Relaxed structures: P3221 SiO2(01-11) on R-3m NaHF2(01-12)

2 cells of SiO2(01-11) on 4 of NaHF2(01-12), with [2-1-10] along [01-1-1]; the film is strained by +1.9% and −1.8% in the plane and −0.3% along its normal. The learned potential PET-MAD placed the film on the substrate, for up to three pairs of terminations. DFT then relaxed up to 6 Å on each side of the interface, with the rest of the substrate held and the rest of the film rigid, and the same atoms of each slab alone.

The interface (56 F, 28 H, 28 Na, 72 O and 36 Si atoms), relaxed in r2SCAN+rVV10:
220
Lattice="0 4.9676 0 -13.4364 0 0 0 0 50.4" pbc="T T F"
F -11.758 1.583 6.633
F -8.399 1.583 6.633
F -5.04 1.583 6.633
F -1.681 1.583 6.633
H -11.758 0.558 6.99
H -8.399 0.558 6.99
H -5.04 0.558 6.99
H -1.681 0.558 6.99
Na -10.079 2.957 7.07
Na -6.72 2.957 7.07
Na -3.361 2.957 7.07
Na -0.001 2.957 7.07
F -11.757 4.415 7.405
F -8.398 4.415 7.405
F -5.039 4.415 7.405
F -1.68 4.415 7.405
F -10.078 2.78 9.315
F -6.719 2.78 9.315
F -3.36 2.78 9.315
F -0.001 2.78 9.315
Na -11.759 4.23 9.711
Na -8.4 4.23 9.711
Na -5.041 4.23 9.711
Na -1.682 4.23 9.711
H -10.078 1.742 9.755
H -6.719 1.742 9.755
H -3.36 1.742 9.755
H -0.001 1.742 9.755
F -10.079 0.694 10.186
F -6.72 0.694 10.186
F -3.361 0.694 10.186
F -0.002 0.694 10.186
F -11.757 3.954 11.995
F -8.398 3.954 11.995
F -5.039 3.954 11.995
F -1.68 3.954 11.995
Na -10.077 0.425 12.438
Na -6.718 0.425 12.438
Na -3.359 0.425 12.438
Na 0 0.425 12.438
H -11.757 2.909 12.438
H -8.398 2.909 12.438
H -5.039 2.909 12.438
H -1.68 2.909 12.438
F -11.757 1.863 12.882
F -8.398 1.863 12.882
F -5.039 1.863 12.882
F -1.68 1.863 12.882
F -10.077 0.122 14.673
F -6.718 0.122 14.673
F -3.359 0.122 14.673
F 0 0.122 14.673
Na -11.757 1.56 15.116
Na -8.398 1.56 15.116
Na -5.039 1.56 15.116
Na -1.68 1.56 15.116
H -10.077 4.044 15.116
H -6.718 4.044 15.116
H -3.359 4.044 15.116
H 0 4.044 15.116
F -10.077 2.998 15.56
F -6.718 2.998 15.56
F -3.359 2.998 15.56
F 0 2.998 15.56
F -11.757 1.258 17.351
F -8.398 1.258 17.351
F -5.039 1.258 17.351
F -1.68 1.258 17.351
H -11.757 0.212 17.794
H -8.398 0.212 17.794
H -5.039 0.212 17.794
H -1.68 0.212 17.794
Na -10.077 2.696 17.794
Na -6.718 2.696 17.794
Na -3.359 2.696 17.794
Na 0 2.696 17.794
F -11.757 4.134 18.238
F -8.398 4.134 18.238
F -5.039 4.134 18.238
F -1.68 4.134 18.238
F -6.702 2.204 20.026
F -3.313 2.424 20.047
F -13.381 2.629 20.039
F -10.163 2.415 20.066
H -10.003 1.373 20.438
H -3.4 1.388 20.447
H -0.002 1.571 20.438
H -6.75 1.203 20.546
Na -5.087 3.749 20.478
Na -1.671 3.959 20.502
Na -11.745 4.071 20.511
Na -8.366 3.63 20.585
F -9.848 0.333 20.9
F -3.481 0.318 20.867
F -0.059 0.533 20.855
F -6.791 0.17 21.049
F -5.038 3.315 22.728
F -1.56 3.918 22.715
F -8.053 2.734 22.812
F -11.776 4.371 22.772
Na -9.989 1.015 23.027
Na -3.513 4.863 23.026
Na -0.052 0.735 23.141
H -5.18 2.199 23.119
H -11.792 3.288 23.074
Na -6.808 4.581 23.246
F -11.796 2.174 23.302
F -5.279 1.185 23.499
H -7.984 2.1 23.932
H -1.307 3.98 24.03
F -2.839 1.76 24.299
F -9.762 4.067 24.384
O -8.146 1.417 24.762
O -1.121 4.31 25.004
Si -3.358 1.853 25.809
O -6.356 4.787 25.827
O -13.071 2.276 25.868
O -4.591 2.885 25.896
Si -10.139 4.195 25.923
O -11.361 0.276 26.01
Si -7.652 0.771 26.125
Si -0.826 3.323 26.219
O -3.804 0.385 26.259
O -10.529 2.739 26.447
Si -11.771 1.717 26.623
O -2.109 2.401 26.648
Si -5.002 4.306 26.552
O -8.828 4.739 26.669
O -7.307 1.752 27.374
O -0.448 4.203 27.523
O -5.223 4.204 28.147
O -12.087 1.624 28.202
Si -7.586 1.779 28.975
O -3.733 2.301 29.148
Si -0.834 4.226 29.089
O -10.472 4.783 29.157
O -2.089 0.258 29.326
O -8.815 2.779 29.298
Si -4.987 3.273 29.446
Si -11.746 0.743 29.501
O -7.911 0.304 29.552
O -1.176 2.74 29.605
O -6.271 2.337 29.723
Si -2.411 1.741 29.88
Si -9.129 4.253 29.873
O -12.991 4.767 29.906
O -11.447 1.719 30.742
O -4.729 4.203 30.742
O -2.673 1.716 31.473
O -9.391 4.2 31.473
Si -11.729 1.76 32.334
Si -5.011 4.243 32.334
O -7.882 2.314 32.457
O -1.164 4.798 32.457
O -6.246 0.277 32.63
O -12.964 2.761 32.63
Si -2.426 0.786 32.764
Si -9.145 3.269 32.764
O -12.051 0.28 32.891
O -5.332 2.764 32.891
O -10.416 2.324 33.074
O -3.697 4.808 33.074
Si -6.562 1.757 33.19
Si -13.281 4.24 33.19
O -2.171 1.719 34.053
O -8.889 4.203 34.053
O -6.833 1.716 34.784
O -0.115 4.2 34.784
Si -2.452 1.76 35.645
Si -9.171 4.243 35.645
O -12.042 2.314 35.768
O -5.324 4.798 35.768
O -10.406 0.277 35.94
O -3.688 2.761 35.94
Si -6.586 0.786 36.075
Si -13.305 3.269 36.075
O -2.774 0.28 36.201
O -9.493 2.764 36.201
O -1.139 2.324 36.385
O -7.857 4.808 36.385
Si -10.723 1.757 36.501
Si -4.004 4.24 36.501
O -6.33 1.719 37.364
O -13.049 4.203 37.364
O -10.993 1.716 38.095
O -4.275 4.2 38.095
Si -6.654 1.788 38.938
O -2.819 2.224 38.904
Si -13.372 4.272 38.938
O -9.538 4.707 38.904
O -1.084 0.377 39.132
O -7.802 2.861 39.132
Si -10.661 0.788 39.35
Si -3.943 3.272 39.35
O -7.006 0.344 39.522
O -0.288 2.828 39.522
Si -1.52 1.785 39.781
Si -8.239 4.268 39.781
O -5.311 2.349 39.887
O -12.03 4.833 39.887
O -10.183 1.713 40.542
O -3.465 4.197 40.542
O -1.94 1.736 41.306
O -8.658 4.22 41.306
Si -5.574 2.001 41.801
Si -12.292 4.485 41.801
O -7.111 2.277 41.879
O -0.393 4.761 41.879
O -5.156 0.495 41.963
O -11.874 2.979 41.963
Si -10.64 1.938 42.1
Si -3.921 4.422 42.1
O -11.28 0.511 42.515
O -4.562 2.995 42.515
Si -1.414 0.896 42.666
Si -8.132 3.38 42.666
O -9.447 2.437 43.001
O -2.729 4.92 43.001
O -0.764 1.739 43.766
O -7.482 4.222 43.766

The strained slab of P3221 SiO2(01-11) alone (72 O and 36 Si atoms), relaxed in r2SCAN+rVV10:
108
Lattice="0 4.9676 0 -13.4364 0 0 0 0 32" pbc="T T F"
O -8.331 1.717 6.681
O -1.613 4.202 6.681
O -12.968 2.441 7.382
O -6.25 4.925 7.382
O -11.162 0.452 7.722
Si -7.568 0.908 7.725
O -4.443 2.936 7.722
Si -0.85 3.392 7.724
Si -11.775 1.875 8.245
Si -3.345 1.911 8.191
Si -10.063 4.395 8.191
Si -5.056 4.359 8.245
O -3.802 0.426 8.273
O -10.521 2.91 8.273
O -1.851 2.208 8.466
O -8.57 4.691 8.466
O -7.06 1.697 9.11
O -0.342 4.18 9.11
O -12.139 1.658 9.81
O -5.421 4.142 9.81
Si -7.49 1.758 10.643
O -3.696 2.325 10.639
Si -0.772 4.242 10.643
O -10.414 4.808 10.639
O -2.019 0.298 10.896
O -8.737 2.782 10.896
Si -11.729 0.757 11.066
Si -5.011 3.24 11.066
O -7.887 0.318 11.25
O -1.17 2.801 11.25
Si -2.367 1.764 11.462
O -6.206 2.258 11.499
Si -9.085 4.248 11.462
O -12.924 4.742 11.499
O -11.437 1.717 12.32
O -4.719 4.201 12.32
O -2.663 1.714 13.051
O -9.381 4.197 13.051
Si -11.719 1.758 13.912
Si -5.001 4.241 13.912
O -7.872 2.312 14.035
O -1.154 4.795 14.035
O -6.236 0.275 14.207
O -12.954 2.759 14.207
Si -2.416 0.784 14.342
Si -9.135 3.267 14.342
O -12.041 0.278 14.469
O -5.323 2.762 14.469
O -10.406 2.322 14.652
O -3.687 4.806 14.652
Si -6.553 1.754 14.768
Si -13.271 4.238 14.768
O -2.161 1.717 15.631
O -8.879 4.201 15.631
O -6.823 1.714 16.362
O -0.105 4.197 16.362
Si -2.442 1.758 17.223
Si -9.161 4.241 17.223
O -12.032 2.312 17.346
O -5.314 4.795 17.346
O -10.396 0.275 17.518
O -3.678 2.759 17.518
Si -6.577 0.784 17.653
Si -13.295 3.267 17.653
O -2.764 0.278 17.779
O -9.483 2.762 17.779
O -1.129 2.322 17.963
O -7.848 4.806 17.963
Si -10.713 1.754 18.079
Si -3.994 4.238 18.079
O -6.321 1.717 18.942
O -13.039 4.201 18.942
O -10.983 1.714 19.672
O -4.265 4.197 19.672
Si -6.644 1.786 20.516
O -2.809 2.221 20.482
Si -13.362 4.269 20.516
O -9.528 4.705 20.482
O -1.074 0.375 20.71
O -7.793 2.859 20.71
Si -10.651 0.786 20.928
Si -3.933 3.27 20.928
O -6.996 0.342 21.1
O -0.278 2.826 21.1
Si -1.511 1.782 21.359
Si -8.229 4.266 21.359
O -5.301 2.347 21.465
O -12.02 4.831 21.465
O -10.173 1.711 22.12
O -3.455 4.194 22.12
O -1.93 1.734 22.884
O -8.649 4.218 22.884
Si -5.564 1.999 23.379
Si -12.282 4.483 23.379
O -5.146 0.493 23.541
O -7.102 2.275 23.457
O -11.864 2.977 23.541
O -0.383 4.759 23.457
Si -10.63 1.936 23.678
Si -3.911 4.42 23.678
O -11.27 0.509 24.093
O -4.552 2.993 24.093
Si -1.404 0.894 24.244
Si -8.122 3.378 24.244
O -9.437 2.434 24.579
O -2.719 4.918 24.579
O -0.754 1.737 25.344
O -7.472 4.22 25.344
